Relaxed structures: Re(0001) on TaC(001) (rock salt structure)

The metal film is strained to fit the substrate, and the learned potential PET-MAD placed it. DFT then relaxed the substrate's upper half and the film's two nearest planes, with the rest of the film rigid.

The interface (40 C, 60 Re and 40 Ta atoms), relaxed in r2SCAN+rVV10:
140
Lattice="3.1496 9.4489 0 -9.4489 3.1496 0 0 0 26.7092" pbc="T T F"
C -1.576 1.574 5.5
C -7.875 4.724 5.5
C -4.726 4.724 5.5
C -1.576 4.723 5.5
C 1.574 4.723 5.5
C -4.726 7.873 5.5
C -1.576 7.873 5.5
C 1.574 7.873 5.5
C -4.726 11.023 5.5
C -1.576 11.023 5.5
Ta -6.3 3.149 5.703
Ta -3.15 3.149 5.703
Ta -0.001 3.149 5.703
Ta -6.3 6.299 5.703
Ta -3.15 6.298 5.703
Ta -0.001 6.298 5.703
Ta -6.3 9.448 5.703
Ta -3.15 9.448 5.703
Ta -0.001 9.448 5.703
Ta 3.149 9.448 5.703
C 0 0 7.799
Ta -4.724 1.575 7.799
Ta -1.575 1.575 7.799
C -6.299 3.15 7.799
C -3.15 3.15 7.799
C 0 3.15 7.799
Ta -7.874 4.724 7.799
Ta -4.724 4.724 7.799
Ta -1.575 4.724 7.799
Ta 1.575 4.724 7.799
C -6.299 6.299 7.799
C -3.15 6.299 7.799
C 0 6.299 7.799
Ta -4.724 7.874 7.799
Ta -1.575 7.874 7.799
Ta 1.575 7.874 7.799
C -6.299 9.449 7.799
C -3.15 9.449 7.799
C 0 9.449 7.799
Ta -4.724 11.024 7.799
Ta -3.129 9.466 9.944
Ta -0.002 9.469 9.946
Ta 0.001 0.005 10.029
C -4.728 1.589 10.013
C -1.566 1.569 10.019
Ta -6.303 3.131 10.041
Ta -3.149 3.133 10.006
Ta -0.006 3.139 9.968
C -7.862 4.721 10.035
C -4.724 4.721 10.043
C -1.581 4.73 10.009
C 1.569 4.723 10.009
Ta -6.297 6.308 9.978
Ta -3.168 6.311 9.978
Ta 0.018 6.309 9.98
C -4.72 7.89 10.02
C -1.566 7.873 9.998
Ta -6.29 9.449 9.983
C 1.578 7.886 10.051
C -4.728 11.029 10.054
Ta -1.576 7.811 12.143
Ta -4.676 1.565 12.18
Ta -1.548 1.627 12.181
Ta 1.552 4.722 12.173
Ta -7.897 4.786 12.198
Ta -4.724 4.811 12.211
Ta -1.577 4.761 12.164
C -6.251 6.34 12.207
C -3.136 6.328 12.171
C -0.032 6.303 12.171
Ta 1.611 7.809 12.22
Ta -4.732 7.891 12.188
C -6.35 9.423 12.212
Ta -4.728 10.994 12.237
C 0.02 3.172 12.287
C -6.294 3.141 12.438
C -9.442 3.16 12.414
C -3.153 3.145 12.585
C -0.004 9.389 12.903
C -3.096 9.471 12.851
Re -0.217 6.197 14.309
Re -3.03 6.362 14.317
Re -5.815 6.519 14.403
Re -6.886 9.164 14.402
Re -2.902 11.199 14.432
Re -3.163 1.548 14.486
Re -0.38 1.249 14.582
Re 0.915 3.587 14.574
Re -1.762 3.787 14.631
Re -1.559 8.758 14.587
Re -4.403 3.947 14.684
Re -7.086 4.147 14.653
Re 1.108 8.536 14.731
Re -4.234 8.893 14.67
Re -5.622 11.472 14.697
Re -1.577 7.08 16.6
Re -4.293 7.256 16.647
Re -7.018 7.496 16.61
Re -1.765 2.246 16.716
Re -4.528 2.433 16.719
Re -0.294 4.591 16.651
Re -3.023 4.81 16.667
Re -5.762 5.017 16.701
Re -8.483 5.201 16.72
Re 1.141 6.841 16.66
Re -2.853 9.602 16.721
Re -5.602 9.793 16.717
Re -7.242 2.658 16.753
Re 2.626 9.203 16.781
Re -0.119 9.408 16.753
Re -0.484 1.326 18.963
Re -3.214 1.536 18.963
Re 0.985 3.636 18.963
Re -1.744 3.846 18.963
Re -4.474 4.056 18.963
Re -7.204 4.266 18.963
Re -0.274 6.155 18.963
Re -3.004 6.365 18.963
Re -5.734 6.575 18.963
Re 1.195 8.465 18.963
Re -1.534 8.675 18.963
Re -4.264 8.885 18.963
Re -6.994 9.095 18.963
Re -2.794 11.195 18.963
Re -5.524 11.405 18.963
Re -1.814 2.236 21.188
Re -4.544 2.446 21.188
Re -7.274 2.656 21.188
Re -0.344 4.546 21.188
Re -3.074 4.756 21.188
Re -5.804 4.966 21.188
Re -8.533 5.175 21.188
Re 1.125 6.855 21.188
Re -1.604 7.065 21.188
Re -4.334 7.275 21.188
Re -7.064 7.485 21.188
Re 2.595 9.165 21.188
Re -0.134 9.375 21.188
Re -2.864 9.585 21.188
Re -5.594 9.795 21.188

The substrate's slab alone (40 C and 40 Ta atoms), relaxed in r2SCAN+rVV10:
80
Lattice="3.1496 9.4489 0 -9.4489 3.1496 0 0 0 26.7092" pbc="T T F"
C -1.576 1.574 5.5
C -7.875 4.724 5.5
C -4.726 4.724 5.5
C -1.576 4.723 5.5
C 1.574 4.723 5.5
C -4.726 7.873 5.5
C -1.576 7.873 5.5
C 1.574 7.873 5.5
C -4.726 11.023 5.5
C -1.576 11.023 5.5
Ta -6.3 3.149 5.703
Ta -3.15 3.149 5.703
Ta -0.001 3.149 5.703
Ta -6.3 6.299 5.703
Ta -3.15 6.298 5.703
Ta -0.001 6.298 5.703
Ta -6.3 9.448 5.703
Ta -3.15 9.448 5.703
Ta -0.001 9.448 5.703
Ta 3.149 9.448 5.703
C 0 0 7.799
Ta -4.724 1.575 7.799
Ta -1.575 1.575 7.799
C -6.299 3.15 7.799
C -3.15 3.15 7.799
C 0 3.15 7.799
Ta -7.874 4.724 7.799
Ta -4.724 4.724 7.799
Ta -1.575 4.724 7.799
Ta 1.575 4.724 7.799
C -6.299 6.299 7.799
C -3.15 6.299 7.799
C 0 6.299 7.799
Ta -4.724 7.874 7.799
Ta -1.575 7.874 7.799
Ta 1.575 7.874 7.799
C -6.299 9.449 7.799
C -3.15 9.449 7.799
C 0 9.449 7.799
Ta -4.724 11.024 7.799
Ta -0.001 0.001 9.939
Ta -6.3 3.151 9.939
Ta -3.15 3.151 9.939
Ta -0.001 3.151 9.939
Ta -6.3 6.3 9.939
Ta -3.15 6.3 9.939
Ta -0.001 6.3 9.939
Ta -6.3 9.45 9.939
Ta -3.15 9.45 9.939
Ta -0.001 9.45 9.939
C -4.725 1.576 10.06
C -1.575 1.576 10.06
C -7.875 4.725 10.06
C -4.725 4.725 10.06
C -1.575 4.725 10.06
C 1.574 4.725 10.06
C -4.725 7.875 10.06
C -1.575 7.875 10.06
C 1.574 7.875 10.06
C -4.725 11.025 10.06
Ta -4.725 1.576 12.105
Ta -1.575 1.576 12.106
Ta -7.875 4.725 12.105
Ta -4.725 4.725 12.105
Ta -1.575 4.725 12.106
Ta 1.574 4.725 12.106
Ta -4.725 7.875 12.106
Ta -1.575 7.875 12.106
Ta 1.574 7.875 12.106
Ta -4.725 11.025 12.106
C -0.001 0.001 12.293
C -6.3 3.151 12.293
C -3.15 3.151 12.293
C -0.001 3.151 12.293
C -6.3 6.3 12.293
C -3.15 6.3 12.293
C -0.001 6.3 12.293
C -6.3 9.45 12.293
C -3.15 9.45 12.293
C -0.001 9.45 12.293

The strained film alone (60 Re atoms), relaxed in r2SCAN+rVV10:
60
Lattice="3.1496 9.4489 0 -9.4489 3.1496 0 0 0 26.7092" pbc="T T F"
Re -0.445 1.499 14.692
Re -3.175 1.709 14.692
Re 1.025 3.809 14.692
Re -1.705 4.019 14.692
Re -4.435 4.229 14.692
Re -7.164 4.438 14.692
Re -0.235 6.328 14.692
Re -2.965 6.538 14.692
Re -5.694 6.748 14.692
Re 1.235 8.638 14.692
Re -1.495 8.848 14.692
Re -4.225 9.058 14.692
Re -6.954 9.268 14.692
Re -2.755 11.368 14.692
Re -5.484 11.578 14.692
Re -1.757 2.417 16.776
Re -4.487 2.627 16.776
Re -7.217 2.837 16.776
Re -0.288 4.727 16.776
Re -3.017 4.937 16.776
Re -5.747 5.147 16.776
Re -8.477 5.357 16.776
Re 1.182 7.037 16.776
Re -1.547 7.247 16.776
Re -4.277 7.457 16.776
Re -7.007 7.667 16.776
Re 2.652 9.347 16.776
Re -0.078 9.556 16.776
Re -2.807 9.766 16.776
Re -5.537 9.976 16.776
Re -0.466 1.488 19.06
Re -3.196 1.698 19.06
Re 1.004 3.798 19.06
Re -1.726 4.008 19.06
Re -4.455 4.218 19.06
Re -7.185 4.428 19.06
Re -0.256 6.318 19.06
Re -2.986 6.528 19.06
Re -5.715 6.738 19.06
Re 1.214 8.627 19.06
Re -1.516 8.837 19.06
Re -4.245 9.047 19.06
Re -6.975 9.257 19.06
Re -2.776 11.357 19.06
Re -5.505 11.567 19.06
Re -1.796 2.398 21.285
Re -4.525 2.608 21.285
Re -7.255 2.818 21.285
Re -0.326 4.708 21.285
Re -3.056 4.918 21.285
Re -5.785 5.128 21.285
Re -8.515 5.338 21.285
Re 1.144 7.018 21.285
Re -1.586 7.228 21.285
Re -4.315 7.438 21.285
Re -7.045 7.648 21.285
Re 2.614 9.327 21.285
Re -0.116 9.537 21.285
Re -2.846 9.747 21.285
Re -5.575 9.957 21.285
